Relaxed surfaces of Cu2NiAl (P4/mmm)

Miller indices refer to the conventional cell with roughly a = 3.5 Å, c = 3.7 Å. A slab's termination, or an adsorbate's site, needn't be the most stable one. Unless it was free, the lattice is the bulk crystal's, which may come from another functional.

A (111) slab (7 Al, 14 Cu and 7 Ni atoms), relaxed in r2SCAN:
28
Lattice="4.9942 0 0 2.4971 4.4872 0 0 0 26.5883" pbc="T T F"
Al 2.497 3.099 6.972
Cu 1.25 0.852 7.079
Cu 3.744 0.852 7.079
Ni 4.994 3.073 7.211
Ni 2.497 1.723 9.127
Al 4.994 1.701 9.161
Cu 3.736 3.962 9.159
Cu 6.252 3.962 9.159
Al 2.497 0.327 11.211
Ni 4.994 0.327 11.234
Cu 3.746 2.566 11.222
Cu 6.242 2.566 11.222
Cu 1.249 1.172 13.294
Cu 3.746 1.172 13.294
Al 2.497 3.416 13.294
Ni 4.994 3.416 13.294
Ni 2.497 2.018 15.354
Al 4.994 2.018 15.377
Cu 3.746 4.266 15.366
Cu 6.242 4.266 15.366
Al 2.497 0.643 17.427
Cu 3.736 2.87 17.429
Cu 6.252 2.87 17.429
Ni 4.994 0.622 17.461
Ni 4.994 3.759 19.378
Cu 1.247 1.493 19.509
Cu 3.747 1.493 19.509
Al 2.497 3.733 19.616

A (001) slab (4 Al, 8 Cu and 4 Ni atoms), relaxed in r2SCAN with the first 8 atoms held:
16
Lattice="3.5314 0 0 0 3.5314 0 0 0 27.1886" pbc="T T F"
Ni 0 0 10.798
Al 1.766 1.766 10.798
Cu 1.766 0 12.662
Cu 0 1.766 12.662
Ni 0 0 14.526
Al 1.766 1.766 14.526
Cu 1.766 0 16.39
Cu 0 1.766 16.39
Al 1.766 1.766 6.971
Ni 0 0 7.178
Cu 1.766 0 8.936
Cu 0 1.766 8.936
Ni 0 0 18.236
Al 1.766 1.766 18.267
Cu 1.766 0 20.04
Cu 0 1.766 20.04

A (221) slab (18 Al, 36 Cu and 18 Ni atoms), relaxed in r2SCAN:
72
Lattice="4.9942 0 0 0 15.7268 0 0 0 24.7953" pbc="T T F"
Al 0 14.834 7.17
Ni 2.497 14.83 7.285
Cu 1.243 12.717 7.699
Cu 3.751 12.717 7.699
Cu 1.267 4.822 7.768
Cu 3.728 4.822 7.768
Al 0 2.709 8.165
Al 2.497 10.584 8.152
Ni 2.497 2.713 8.404
Ni 0 10.618 8.413
Cu 1.235 0.602 8.79
Cu 3.759 0.602 8.79
Cu 1.262 8.463 8.807
Cu 3.732 8.463 8.807
Al 0 6.33 9.302
Ni 2.497 6.278 9.439
Ni 0 14.12 9.528
Al 2.497 14.14 9.48
Cu 1.24 4.115 10.069
Cu 3.754 4.115 10.069
Cu 1.258 11.989 10.069
Cu 3.736 11.989 10.069
Ni 0 1.957 10.592
Al 0 9.79 10.639
Ni 2.497 9.829 10.584
Al 2.497 1.926 10.658
Cu 1.249 7.642 11.172
Cu 3.745 7.642 11.172
Cu 1.245 15.523 11.221
Cu 3.749 15.523 11.221
Ni 0 5.513 11.751
Al 2.497 5.487 11.812
Ni 2.497 13.378 11.819
Al 0 13.349 11.877
Cu 1.249 3.32 12.398
Cu 3.746 3.32 12.398
Cu 1.249 11.184 12.398
Cu 3.746 11.184 12.398
Al 2.497 9.018 12.919
Ni 2.497 1.128 13.045
Al 0 1.154 12.983
Ni 0 8.99 12.976
Cu 1.252 6.845 13.574
Cu 3.742 6.845 13.574
Cu 1.248 14.726 13.623
Cu 3.746 14.726 13.623
Al 0 4.715 14.137
Ni 2.497 4.683 14.203
Ni 0 12.539 14.212
Al 2.497 12.578 14.157
Cu 1.257 2.526 14.726
Cu 3.738 2.526 14.726
Cu 1.239 10.379 14.726
Cu 3.755 10.379 14.726
Al 0 8.227 15.315
Ni 2.497 8.248 15.267
Ni 0 0.363 15.357
Al 2.497 0.311 15.493
Cu 1.262 6.038 16.005
Cu 3.732 6.038 16.005
Cu 1.235 13.905 15.988
Cu 3.759 13.905 15.988
Ni 0 3.927 16.391
Ni 2.497 11.75 16.382
Al 2.497 3.931 16.63
Al 0 11.783 16.643
Cu 1.23 1.818 17.027
Cu 3.764 1.818 17.027
Cu 1.254 9.65 17.096
Cu 3.74 9.65 17.096
Ni 0 7.538 17.51
Al 2.497 7.534 17.625

A (110) slab (12 Al, 24 Cu and 12 Ni atoms), relaxed in r2SCAN:
48
Lattice="4.9942 0 0 0 7.4564 0 0 0 29.1225" pbc="T T F"
Cu 1.246 5.592 7.227
Cu 3.748 5.592 7.227
Al 2.497 0.05 8.242
Al 2.497 3.678 8.242
Ni 0 3.784 8.445
Ni 0 7.4 8.445
Cu 1.25 1.864 9.466
Cu 3.744 1.864 9.466
Cu 1.265 5.592 9.641
Cu 3.729 5.592 9.641
Al 0 0.02 10.835
Ni 2.497 0.024 10.783
Al 0 3.708 10.835
Ni 2.497 3.704 10.783
Cu 1.254 1.864 12.049
Cu 3.74 1.864 12.049
Cu 1.247 5.592 12.087
Cu 3.747 5.592 12.087
Ni 0 0.011 13.326
Ni 0 3.717 13.326
Al 2.497 3.73 13.295
Al 2.497 7.455 13.295
Cu 1.252 1.864 14.557
Cu 3.742 1.864 14.557
Cu 1.245 5.592 14.566
Cu 3.749 5.592 14.566
Al 0 0.002 15.828
Al 0 3.726 15.828
Ni 2.497 3.74 15.796
Ni 2.497 7.445 15.796
Cu 1.25 1.864 17.035
Cu 3.744 1.864 17.035
Cu 1.243 5.592 17.073
Cu 3.751 5.592 17.073
Al 2.497 3.748 18.287
Ni 0 3.752 18.34
Ni 0 7.432 18.34
Al 2.497 7.436 18.287
Cu 1.232 1.864 19.481
Cu 3.762 1.864 19.481
Cu 1.247 5.592 19.656
Cu 3.747 5.592 19.656
Ni 2.497 0.056 20.677
Ni 2.497 3.672 20.677
Al 0 3.778 20.881
Al 0 7.406 20.881
Cu 1.251 1.864 21.896
Cu 3.743 1.864 21.896
